Relaxed structures: amorphous SiO2/HfO2 with an oxide layer of 75% Lu and 25% Ce

Each slab has the added oxide between SiO2 below and HfO2 above. Learned potentials melted, quenched and relaxed it. DFT then relaxed only its middle, for up to 12 steps.

A slab (Ce2Hf24Lu6O109Si24), relaxed in r2SCAN:
165
Lattice="10.5 0 0 0 10.5 0 0 0 29" pbc="T T F"
O 0.493 5.216 5.086
O 2.573 7.153 5.274
O 10.473 7.84 5.529
O 10.097 2.412 5.689
Si 1.056 6.641 5.711
O 5.292 7.533 5.794
O 3.752 9.564 5.826
O 7.954 8.522 5.939
Si 0.107 3.94 6.078
Si 3.743 7.962 6.126
O 7.368 5.939 6.154
O 5.491 1.182 6.292
Si 6.806 7.455 6.409
O 10.063 10.273 6.416
Si 9.496 8.738 6.481
O 2.925 1.389 6.565
Si 4.159 0.345 6.718
O 8.011 1.134 6.826
Si 9.605 1.288 6.798
O 1.523 3.655 6.782
O 6.892 3.44 6.946
O 9.396 4.462 7.016
Si 6.64 1.864 7.223
Si 7.82 4.749 7.179
O 1.114 6.364 7.304
Si 2.595 2.684 7.455
O 3.295 7.754 7.69
O 3.906 3.559 7.775
O 6.683 7.696 8.021
O 9.544 8.254 8.042
O 5.128 5.672 8.243
O 10.08 1.79 8.292
O 4.412 10.347 8.254
Si 2.109 6.927 8.435
O 7.615 5.301 8.698
O 6.284 1.548 8.789
O 2.072 2.208 8.892
Si 4.027 4.717 8.896
Si 6.416 6.373 8.906
O 2.731 5.664 9.26
Si 10.237 7.869 9.431
Si 5.333 0.456 9.532
Si 0.495 2.257 9.547
O 1.376 7.901 9.459
O 9.919 6.32 9.654
O 10.386 3.695 10.113
O 4.447 3.937 10.217
O 6.238 9.854 10.354
O 6.282 6.598 10.473
O 9.87 8.954 10.536
O 0.204 1.094 10.655
O 4.556 1.323 10.672
Si 10.01 5.169 10.812
Si 4.101 2.767 11.284
Si 10.005 10.322 11.402
O 8.531 5.462 11.53
O 2.591 8.89 11.674
O 8.438 0.048 11.769
Si 7.26 6.45 11.758
Si 7.04 9.675 11.797
O 2.647 2.691 11.887
O 0.628 5.535 11.868
Lu 2.257 6.826 11.954
O 3.94 5.706 12.155
O 7.429 8.052 12.165
O 5.139 3.282 12.545
O 0.43 10.071 12.709
Si 4.994 4.917 13.019
O 6.454 5.677 12.954
Si 1.955 9.479 13.006
O 6.156 10.189 13.025
Lu 1.982 2.122 13.847
O 2.751 0.056 13.895
O 1.79 8.03 13.908
O 7.768 2.387 14.118
Lu 5.871 1.576 14.162
O 4.567 4.962 14.576
Ce 6.545 8.396 14.928
O 8.316 9.36 14.912
O 3.852 2.064 15.033
O 4.172 8.295 15
O 0.421 1.382 15.052
O 1.887 3.676 15.268
Ce 8.934 0.978 15.431
Si 2.646 7.917 15.36
Lu 7.666 4.223 15.462
O 5.922 10.387 15.74
O 6.862 6.36 15.828
Lu 3.731 0.129 16.01
O 6.005 3.009 15.969
Hf 3.733 3.925 15.989
O 2.254 6.57 16.117
O 9.145 2.965 16.269
O 2.144 9.158 16.317
Lu 0.713 2.854 17.019
O 10.14 0.771 17.548
O 2.297 1.115 17.495
O 10.232 4.862 17.543
O 2.339 4.375 17.646
O 5.103 8.186 17.633
O 7.62 8.239 17.614
O 7.537 1.103 17.656
O 4.885 4.572 17.668
O 7.478 4.558 17.689
O 4.925 1.067 17.793
Hf 1.144 6.197 17.839
O 0.126 8.059 17.755
Hf 6.52 6.434 17.883
Hf 1.082 9.918 17.936
Hf 6.346 2.804 18.033
Hf 6.443 9.898 18.074
O 2.692 6.484 19.141
Hf 9.016 1.167 19.238
Hf 9.064 4.553 19.183
Hf 9.109 8.113 19.189
O 2.69 9.68 19.171
Hf 3.571 1.171 19.29
Hf 3.627 4.518 19.279
O 7.98 6.395 19.312
Hf 3.975 8.059 19.296
O 7.829 2.844 19.474
O 10.342 2.832 19.477
O 7.947 9.861 19.478
O 2.631 2.826 19.648
O 5.247 6.378 19.64
O 5.129 2.868 19.666
O 10.489 6.293 19.68
O 5.231 9.8 19.715
O 10.485 9.863 19.691
O 4.069 1.092 21.339
O 9.32 1.089 21.335
O 4.069 4.596 21.341
O 9.321 4.59 21.331
O 4.069 8.092 21.342
O 9.318 8.089 21.332
O 1.349 1.088 21.539
O 6.599 1.088 21.525
O 1.35 4.587 21.535
O 6.599 4.588 21.527
O 1.349 8.09 21.537
O 6.596 8.086 21.533
Hf 0.236 2.838 21.82
Hf 5.484 2.838 21.817
Hf 0.237 6.338 21.817
Hf 5.482 6.336 21.824
Hf 0.235 9.838 21.82
Hf 5.484 9.838 21.819
Hf 2.823 1.088 22.927
Hf 8.07 1.086 22.917
Hf 2.822 4.588 22.928
Hf 8.072 4.586 22.916
Hf 2.822 8.088 22.929
Hf 8.073 8.085 22.918
O 4.119 2.842 23.293
O 6.926 2.836 23.34
O 9.367 2.841 23.291
O 1.676 6.339 23.348
O 4.119 6.339 23.303
O 6.927 6.334 23.346
O 9.368 6.336 23.288
O 4.121 9.841 23.297
O 6.927 9.839 23.341
O 9.368 9.835 23.291
O 1.677 2.839 23.352
O 1.678 9.839 23.352

A slab (Ce2Hf24Lu6O109Si24), relaxed in r2SCAN:
165
Lattice="10.5 0 0 0 10.5 0 0 0 29" pbc="T T F"
O 1.396 0.926 5.298
O 4.021 1.155 5.34
O 2.792 8.955 5.345
O 6.609 2.054 5.494
O 0.823 3.657 5.604
O 9.337 1.757 5.746
Si 2.76 0.124 5.759
O 4.261 6.503 5.795
O 4.731 3.863 5.869
Si 0.438 2.083 5.989
Si 5.057 2.26 6.027
O 1.676 6.366 6.193
Si 2.963 7.455 6.176
O 9.622 5.495 6.405
Si 7.914 2.068 6.499
Si 0.707 5.04 6.542
Si 5.08 5.308 6.594
O 6.716 5.609 6.606
O 8.079 3.522 7.203
Si 8.201 5.135 7.175
O 2.84 0.066 7.378
O 0.707 1.94 7.571
O 5.08 1.998 7.639
O 7.493 1.018 7.69
O 3.342 8.028 7.653
O 5.368 9.921 7.953
O 1.086 4.467 8.055
O 4.499 5.243 8.123
Si 3.788 9.513 8.146
Si 6.01 0.874 8.368
O 8.447 5.785 8.632
Si 0.792 3.009 8.774
O 9.308 0.042 9.571
O 9.917 2.783 9.611
O 2.004 2.496 9.729
Si 4.183 5.665 9.675
O 3.648 9.619 9.747
O 6.031 1.295 9.921
O 9.488 7.898 9.891
O 2.559 5.644 9.964
Si 9.116 6.327 10
O 4.869 6.978 10.227
O 10.471 5.516 10.336
Si 9.491 1.423 10.364
O 7.183 9.073 10.444
Si 8.741 9.238 10.43
O 4.624 4.365 10.603
Si 1.411 5.377 11.034
Lu 5.143 8.905 11.042
O 8.25 1.782 11.288
Si 1.758 2.298 11.306
O 8.16 6.109 11.3
O 0.392 1.15 11.354
Si 6.637 1.557 11.388
O 1.417 3.864 11.765
O 9.358 9.648 11.931
O 6.193 2.973 12.11
Si 5.104 4.232 12.115
O 6.2 0.354 12.314
O 1.564 6.372 12.284
O 2.642 1.697 12.437
O 1.343 9.016 12.399
Si 0.271 10.25 12.483
O 5.966 5.533 12.603
Si 7.496 5.984 12.746
Si 1.143 7.616 13.21
O 4.947 8.784 13.239
O 4.127 3.953 13.336
O 10.038 7.429 13.537
O 7.467 7.423 13.619
O 8.152 4.968 13.825
O 0.295 0.377 13.902
Lu 2.301 3.15 14.044
O 0.141 3.345 14.288
Lu 6.645 10.243 14.296
O 7.965 1.464 14.382
Si 8.817 7.901 14.475
Ce 6.743 3.09 14.599
O 1.812 7.365 14.626
Si 4.434 8.503 14.725
O 4.391 6.884 15.079
O 8.603 9.361 15.074
O 5.333 1.312 15.176
O 3.311 9.565 15.198
Lu 9.902 1.561 15.356
Ce 10.07 4.979 15.4
O 1.956 4.639 15.732
O 5.733 8.811 15.733
O 2.04 1.913 15.816
O 8.786 6.928 15.794
O 5.736 4.435 15.869
Lu 6.527 6.502 15.898
O 8.609 3.51 16.018
Hf 3.661 0.835 16.214
Hf 2.716 6.446 16.181
O 1.091 6.93 17.321
O 9.579 1.553 17.449
O 3.966 2.531 17.506
Lu 8.825 8.892 17.526
O 0.053 4.446 17.647
O 3.691 5.131 17.622
O 6.951 7.594 17.646
O 0.34 9.748 17.569
O 7.065 10.184 17.604
Hf 2.133 3.537 17.731
O 3.686 7.648 17.666
O 7.247 5.061 17.76
O 3.671 10.138 17.788
Hf 5.439 3.865 17.861
Hf 5.429 8.968 18.12
O 6.818 2.468 18.233
Hf 8.761 3.358 18.198
Hf 1.996 8.875 18.245
O 1.433 2.133 18.782
O 9.168 7.259 18.952
Hf 0.094 0.77 19.198
Hf 0.305 6.039 19.175
Hf 7.315 0.768 19.31
Hf 7.343 6.341 19.302
Hf 3.717 6.292 19.373
O 2.011 4.741 19.522
O 5.444 7.382 19.541
O 1.934 7.338 19.639
O 8.881 9.958 19.579
O 8.953 2.084 19.743
O 5.358 4.768 19.66
O 8.963 4.839 19.714
O 5.671 10.088 19.736
O 1.682 10.005 19.773
O 0.189 0.688 21.379
O 3.699 0.688 21.381
O 7.189 0.689 21.382
O 0.194 5.939 21.379
O 3.697 5.937 21.381
O 7.191 5.939 21.381
O 0.194 3.408 21.569
O 3.696 3.407 21.57
O 7.198 3.409 21.572
O 0.19 8.659 21.583
O 3.693 8.659 21.58
O 7.188 8.658 21.581
Hf 1.945 4.522 21.857
Hf 5.446 4.525 21.857
Hf 8.945 4.523 21.859
Hf 1.941 9.77 21.864
Hf 5.441 9.775 21.869
Hf 8.938 9.771 21.866
Hf 0.192 1.936 22.963
Hf 3.693 1.936 22.964
Hf 7.194 1.937 22.966
Hf 0.19 7.182 22.969
Hf 3.692 7.183 22.969
Hf 7.188 7.183 22.97
O 1.942 0.636 23.336
O 5.442 0.64 23.345
O 8.939 0.637 23.338
O 1.941 5.883 23.335
O 5.442 5.885 23.339
O 8.942 5.885 23.337
O 1.942 3.078 23.382
O 5.444 3.083 23.384
O 8.946 3.081 23.388
O 1.941 8.326 23.392
O 5.439 8.33 23.398
O 8.937 8.327 23.393

A slab (Ce2Hf24Lu6O109Si24), relaxed in r2SCAN:
165
Lattice="10.5 0 0 0 10.5 0 0 0 29" pbc="T T F"
O 1.267 0.123 5.244
O 0.49 7.967 5.348
O 6.557 0.323 5.438
O 2.345 2.781 5.416
O 9.202 10.196 5.485
O 3.813 0.568 5.556
O 9.549 5.747 5.737
O 5.148 8.707 5.845
Si 0.176 9.542 5.816
Si 2.338 1.19 5.873
O 1.743 5.409 5.901
O 7.135 4.186 6.062
O 4.388 4.452 6.129
Si 0.481 6.482 6.134
Si 5.132 10.328 6.101
O 7.004 6.656 6.158
Si 2.765 4.144 6.271
Si 8.097 5.47 6.438
Si 7.849 10.387 6.369
Si 6.256 7.944 6.776
Si 5.749 4.013 6.952
O 7.51 8.94 7.04
O 0.181 9.492 7.43
O 1.971 1.234 7.457
O 5.652 2.505 7.507
O 7.8 0.941 7.631
O 5.297 0.058 7.727
O 0.517 6.892 7.708
O 2.685 3.723 7.841
O 8.501 5.274 8.013
O 5.387 7.601 8.107
Si 6.307 1.23 8.278
O 5.978 4.854 8.343
Si 0.326 8.301 8.498
Si 2.272 2.344 8.587
Si 7.313 5.233 9.175
O 1.76 8.536 9.281
O 1.027 2.782 9.581
O 9.715 7.904 9.602
Si 5.416 7.423 9.713
O 6.348 1.463 9.847
O 3.139 1.785 9.889
O 6.757 6.532 9.994
O 3.879 6.907 10.014
O 7.738 4.21 10.322
Si 2.46 7.593 10.413
O 5.673 8.681 10.713
O 8.719 0.964 10.828
O 1.259 6.531 10.829
Si 1.916 2.299 10.901
Si 10.175 7.107 10.975
Si 7.167 1.342 11.237
O 9.428 5.771 11.478
O 0.894 1.135 11.555
O 2.704 8.505 11.726
O 9.762 3.237 11.798
Si 9.805 1.588 11.86
Si 8.28 4.12 11.861
O 2.32 3.348 12.025
O 6.379 0.255 12.128
O 10.072 8.242 12.098
O 7.331 2.664 12.168
Si 6.018 9.173 12.224
Lu 0.729 4.636 12.796
O 7.143 8.487 13.121
O 3.749 6.425 13.219
Si 3.405 7.99 13.163
O 4.715 9.005 13.22
Lu 0.633 9.801 13.163
O 9.56 0.969 13.312
O 8.072 4.766 13.323
Lu 8.807 7.244 13.757
O 0.115 6.187 14.058
O 2.241 8.542 14.133
Lu 3.953 4.452 14.151
O 0.003 3.217 14.489
O 1.975 4.524 14.665
O 10.046 8.874 14.662
Ce 8.344 2.493 14.903
O 5.976 2.794 14.895
O 1.445 0.258 15.049
O 3.422 2.453 15.259
Lu 6.368 9.182 15.36
Hf 1.256 2.053 15.637
O 7.811 7.574 15.636
O 7.8 0.616 15.724
Si 4.91 1.951 15.756
Hf 0.428 5.299 15.793
O 4.921 0.33 15.868
Hf 1.113 8.528 15.861
O 4.926 7.832 16.017
O 4.275 5.181 16.06
O 9.129 4.433 16.289
O 2.419 7.035 16.321
O 10.002 1.657 16.639
Si 3.985 6.715 16.628
O 10.307 7.099 16.617
O 4.893 2.367 17.376
O 1.412 4.917 17.53
Hf 8.405 7.481 17.496
O 2.057 2.168 17.613
O 7.102 9.346 17.558
O 1.617 9.539 17.558
Hf 8.585 0.523 17.725
Ce 3.515 0.173 17.828
Lu 3.405 4.036 17.8
O 7.075 5.763 17.761
O 7.616 2.415 17.858
Hf 8.508 4.29 18.176
O 4.2 6.272 18.24
O 9.495 9.092 18.204
O 4.365 8.94 18.518
O 9.4 6.122 18.796
O 10.063 0.782 19.198
Hf 6.046 2.35 19.229
Hf 0.89 2.265 19.317
O 10.069 3.746 19.281
Hf 0.771 5.665 19.29
Hf 5.847 5.756 19.314
Hf 0.652 9.42 19.309
Hf 6.086 9.415 19.332
O 4.891 0.711 19.42
O 4.829 3.969 19.381
O 7.383 0.54 19.682
O 1.484 7.541 19.7
O 6.956 7.568 19.727
O 2.045 0.469 19.786
O 2.088 4.026 19.812
O 7.248 4.114 19.829
O 0.815 2.292 21.437
O 6.062 2.298 21.442
O 0.807 5.796 21.441
O 6.059 5.792 21.427
O 0.808 9.286 21.442
O 6.062 9.287 21.435
O 3.339 2.29 21.636
O 8.588 2.294 21.63
O 3.333 5.792 21.629
O 8.586 5.794 21.639
O 3.337 9.29 21.63
O 8.587 9.295 21.643
Hf 2.224 0.54 21.922
Hf 7.475 0.544 21.926
Hf 2.223 4.041 21.92
Hf 7.472 4.045 21.921
Hf 2.219 7.541 21.924
Hf 7.474 7.543 21.921
Hf 4.808 2.291 23.025
Hf 10.059 2.294 23.019
Hf 4.809 5.791 23.012
Hf 10.057 5.793 23.028
Hf 4.808 9.289 23.018
Hf 10.06 9.293 23.029
O 0.852 0.543 23.392
O 3.661 0.539 23.449
O 6.101 0.541 23.393
O 0.852 4.045 23.392
O 3.661 4.043 23.446
O 6.102 4.048 23.393
O 8.91 4.042 23.449
O 0.851 7.544 23.402
O 3.661 7.541 23.445
O 6.101 7.538 23.388
O 8.912 0.55 23.454
O 8.909 7.544 23.454

A slab (Ce2Hf24Lu6O109Si24), relaxed in r2SCAN:
165
Lattice="10.5 0 0 0 10.5 0 0 0 29" pbc="T T F"
O 7.506 3.908 5.129
O 5.923 6.235 5.319
O 10.264 2.8 5.406
Si 8.931 3.667 5.915
Si 6.281 4.722 5.89
O 3.517 6.931 5.948
O 1.143 0.468 6.037
O 2.437 2.69 6.043
O 4.933 3.802 5.962
O 5.306 8.948 5.961
O 9.44 5.187 6.225
Si 5.055 7.336 6.184
O 4.754 1.205 6.254
Si 0.943 2.064 6.322
O 1.452 8.335 6.443
Si 3.985 2.627 6.591
O 1.377 5.684 6.768
Si 4.836 10.209 6.919
Si 2.263 7.018 6.951
Si 1.723 9.815 7.021
O 8.547 2.899 7.298
O 3.308 9.922 7.347
O 6.855 5.044 7.379
Si 10.419 5.594 7.446
O 5.298 7.05 7.772
O 0.447 2.175 7.891
O 3.798 2.827 8.196
O 10.167 6.987 8.223
O 5.816 10.239 8.225
Si 6.586 6.3 8.364
O 7.691 7.498 8.429
O 1.031 9.946 8.443
Si 9.658 3 8.476
O 2.628 7.058 8.531
O 10.247 4.505 8.629
Si 9.089 7.546 9.257
Si 5.16 10.252 9.742
Si 3.742 2.609 9.782
O 9.623 8.97 9.784
O 9.163 2.404 9.875
O 6.245 5.797 9.861
Si 3.129 7.702 9.908
O 4.286 1.1 10.044
O 4.22 8.925 9.959
Si 0.677 9.442 9.962
O 4.641 3.808 10.372
O 2.295 2.831 10.515
O 9.033 6.5 10.467
O 1.726 8.285 10.47
O 3.787 6.423 10.666
Si 4.992 5.333 10.766
O 6.365 10.21 10.797
O 0.804 0.047 11.147
Si 9.07 2.325 11.5
O 8.459 0.854 11.913
Si 1.722 2.793 12.037
Si 9.419 6.643 12.025
O 0.09 2.66 12.103
O 8.068 3.385 12.119
Si 7.022 0.16 12.22
O 5.345 5.202 12.338
O 10.025 8.048 12.447
O 10.181 5.38 12.593
Si 1.321 0.144 12.71
O 7.875 6.638 12.729
O 2.291 1.45 12.756
O 2.249 4.004 13.028
O 7.128 9.2 13.008
O 5.981 0.953 13.141
O 2.203 9.369 13.236
Lu 7.137 4.58 13.431
O 3.679 6.85 13.462
O 0.124 0.246 13.809
Hf 3.898 4.877 13.844
Si 7.548 7.859 13.785
Ce 4.336 8.725 13.877
Lu 0.337 8.519 14.324
O 5.391 3.681 14.538
Lu 0.081 4.623 14.462
O 6.302 7.256 14.643
O 8.713 8.028 14.912
O 8.536 4.965 15.004
O 0.982 6.517 15.128
Lu 5.929 1.539 15.173
O 7.922 1.465 15.45
O 4.797 10.087 15.49
O 3.23 5.332 15.701
O 3.289 7.977 15.718
Lu 9.886 1.04 15.783
O 0.462 3.035 15.959
Si 2.351 6.664 16.009
O 0.405 9.557 16.185
Lu 7.892 6.522 16.295
O 1.843 7.174 17.498
Ce 4.289 8.974 17.525
O 6.307 7.601 17.617
O 5.828 2.404 17.689
O 8.896 5.158 17.742
O 2.574 2.264 17.779
O 9.232 7.718 17.765
O 9.346 2.54 17.942
O 5.907 4.928 17.865
O 6.116 10.218 17.9
O 9.264 10.322 17.946
Hf 0.828 3.402 17.954
O 2.404 4.74 18.042
O 2.373 9.949 17.992
Hf 0.52 8.953 18.063
Hf 7.579 3.602 18.248
Hf 4.157 3.611 18.268
Hf 7.682 8.972 18.405
O 4.068 7.341 19.122
Hf 2.46 0.919 19.399
Hf 5.856 1.039 19.434
Hf 2.263 6.245 19.372
Hf 5.864 6.314 19.36
Hf 9.363 6.277 19.402
Hf 9.401 1.14 19.479
O 0.739 2.121 19.528
O 0.587 7.438 19.603
O 4.174 2.23 19.714
O 7.563 2.198 19.692
O 0.482 4.87 19.705
O 7.613 7.452 19.778
O 0.572 10.159 19.83
O 4.209 10.195 19.818
O 4.187 4.915 19.867
O 7.59 4.867 19.879
O 7.634 10.208 19.968
O 2.366 0.802 21.539
O 5.867 0.806 21.539
O 9.367 0.801 21.54
O 2.365 6.05 21.523
O 5.863 6.054 21.522
O 9.369 6.05 21.526
O 2.366 3.52 21.724
O 5.868 3.525 21.726
O 9.37 3.521 21.722
O 2.365 8.775 21.73
O 5.868 8.779 21.734
O 9.366 8.775 21.73
Hf 0.618 4.637 22.005
Hf 4.116 4.636 22.004
Hf 7.62 4.637 22.003
Hf 0.616 9.889 22.022
Hf 4.116 9.889 22.021
Hf 7.618 9.89 22.023
Hf 2.367 2.052 23.121
Hf 5.868 2.054 23.121
Hf 9.369 2.055 23.12
Hf 2.365 7.296 23.112
Hf 5.866 7.297 23.112
Hf 9.366 7.298 23.113
O 0.62 0.755 23.498
O 4.118 0.755 23.497
O 7.618 0.757 23.498
O 0.617 3.199 23.54
O 4.116 3.198 23.537
O 7.62 3.2 23.536
O 0.62 6.001 23.482
O 4.115 6 23.48
O 7.615 6.002 23.476
O 0.614 8.443 23.543
O 4.114 8.441 23.541
O 7.617 8.443 23.545

A slab (Ce2Hf24Lu6O109Si24), relaxed in r2SCAN:
165
Lattice="10.5 0 0 0 10.5 0 0 0 29" pbc="T T F"
O 0.204 5.249 5.183
O 2.096 7.242 5.316
O 9.776 2.42 5.438
O 10 7.893 5.539
O 7.37 8.236 5.521
O 7.091 1.838 5.584
O 8.949 10.359 5.647
O 4.869 7.239 5.652
Si 0.604 6.722 5.804
Si 10.411 3.842 6.02
Si 8.625 1.405 6.07
Si 8.78 8.806 6.12
O 4.255 3.054 6.188
Si 3.409 7.758 6.161
O 3.461 9.398 6.186
Si 6.324 7.329 6.374
Si 5.748 2.313 6.471
O 1.421 3.504 6.603
O 7.015 5.874 6.563
O 9.135 4.276 6.933
O 5.224 0.851 6.992
Si 2.862 2.906 7.11
Si 3.783 0.12 7.217
O 2.651 1.291 7.179
O 6.499 3.457 7.343
Si 7.624 4.631 7.387
O 0.657 6.54 7.421
O 3.221 7.095 7.639
O 8.755 1.414 7.713
O 6.136 8.044 7.838
O 8.639 8.682 7.769
Si 1.826 6.92 8.463
O 3.176 3.6 8.568
Si 7.291 8.768 8.728
O 3.758 9.966 8.678
O 7.843 4.937 8.951
O 7.026 10.352 8.976
Si 8.115 1.014 9.165
O 1.681 8.294 9.286
O 1.909 5.626 9.469
O 1.587 0.327 9.757
Lu 9.87 4.857 9.759
Si 2.622 9.569 9.761
O 9.348 0.228 9.889
O 7.437 2.265 9.911
Si 3.056 4.462 9.957
O 7.437 7.961 10.07
O 4.57 4.754 10.399
Si 0.242 0.664 10.573
O 9.608 6.613 10.642
O 0.06 2.294 10.715
Ce 6.615 4.011 10.996
O 3.414 9.25 11.099
O 2.202 3.83 11.19
Si 8.362 7.399 11.258
O 8.941 4.095 11.472
O 5.976 10.043 11.793
O 0.399 10.421 11.976
Si 9.712 2.782 12.078
O 7.266 6.479 12.092
O 8.893 8.684 12.109
Si 4.593 9.367 12.236
O 8.731 1.659 12.565
O 4.948 7.826 12.662
O 6.452 3.128 12.832
Si 1.962 3.747 12.831
Si 10.293 9.221 12.902
Lu 7.593 10.477 13.031
O 0.394 3.295 13.087
O 0.943 8.165 13.111
Si 6.115 6.89 13.271
O 3.016 2.702 13.487
O 3.931 10.195 13.46
O 2.216 5.16 13.556
O 5.51 5.55 13.831
O 9.507 9.946 14.124
O 6.302 1.007 14.387
Si 6.622 2.646 14.43
O 6.957 7.762 14.386
Hf 4.06 1.314 14.554
O 9.487 7.028 14.615
Lu 3.86 4.736 14.915
Ce 1.169 7.015 14.978
O 7.981 3.017 15.144
O 5.213 3.022 15.161
Si 8.155 7.281 15.436
O 0.38 1.83 16.028
O 3.117 0.844 16.13
Lu 9.833 3.625 16.072
O 1.07 8.897 16.122
O 0.548 5.372 16.189
O 3.071 6.256 16.208
Lu 10.04 10.381 16.155
O 7.8 5.921 16.284
O 2.723 3.619 16.392
O 8.273 8.567 16.469
Hf 2.045 1.966 17.463
Hf 2.128 5.141 17.671
O 8.569 0.393 17.887
O 8.54 3.53 17.93
O 0.679 0.264 18.038
O 0.625 3.592 17.99
O 6.067 0.198 18.076
O 6.015 3.677 18.072
Hf 7.316 5.313 18.102
O 6.402 7.227 18.14
Lu 2.026 9.097 18.072
O 1.199 7.061 18.222
Hf 7.382 9.079 18.215
Hf 7.258 1.951 18.472
O 3.112 0.648 18.756
O 3.009 3.29 18.846
O 3.79 5.694 18.999
O 3.862 8.69 19.09
O 8.9 5.705 19.229
O 8.951 8.764 19.36
Hf 4.714 0.041 19.582
Hf 9.979 0.265 19.608
Hf 9.995 3.654 19.6
Hf 4.675 3.846 19.588
Hf 10.33 7.135 19.622
Hf 5.003 7.166 19.604
O 8.59 1.934 19.931
O 5.778 1.941 20.006
O 0.639 1.944 20.106
O 0.768 5.309 20.131
O 6.152 5.4 20.069
O 0.857 9.008 20.072
O 6.193 8.964 20.092
O 4.87 0.175 21.73
O 10.122 0.176 21.729
O 4.87 3.676 21.732
O 10.121 3.675 21.726
O 4.871 7.175 21.728
O 10.12 7.181 21.728
O 2.149 0.18 21.923
O 7.399 0.173 21.928
O 2.149 3.679 21.925
O 7.397 3.672 21.925
O 2.148 7.181 21.92
O 7.398 7.177 21.927
Hf 1.035 1.929 22.211
Hf 6.283 1.922 22.215
Hf 1.035 5.43 22.209
Hf 6.284 5.424 22.213
Hf 1.032 8.93 22.209
Hf 6.284 8.925 22.214
Hf 3.618 0.176 23.315
Hf 8.872 0.174 23.317
Hf 3.62 3.677 23.316
Hf 8.871 3.674 23.312
Hf 3.618 7.178 23.312
Hf 8.871 7.177 23.314
O 2.473 1.929 23.74
O 4.915 1.925 23.688
O 7.724 1.925 23.742
O 10.166 1.928 23.685
O 2.474 5.43 23.735
O 4.917 5.429 23.688
O 7.726 5.424 23.737
O 10.167 5.429 23.682
O 2.468 8.929 23.739
O 4.909 8.925 23.682
O 7.72 8.926 23.747
O 10.162 8.93 23.684
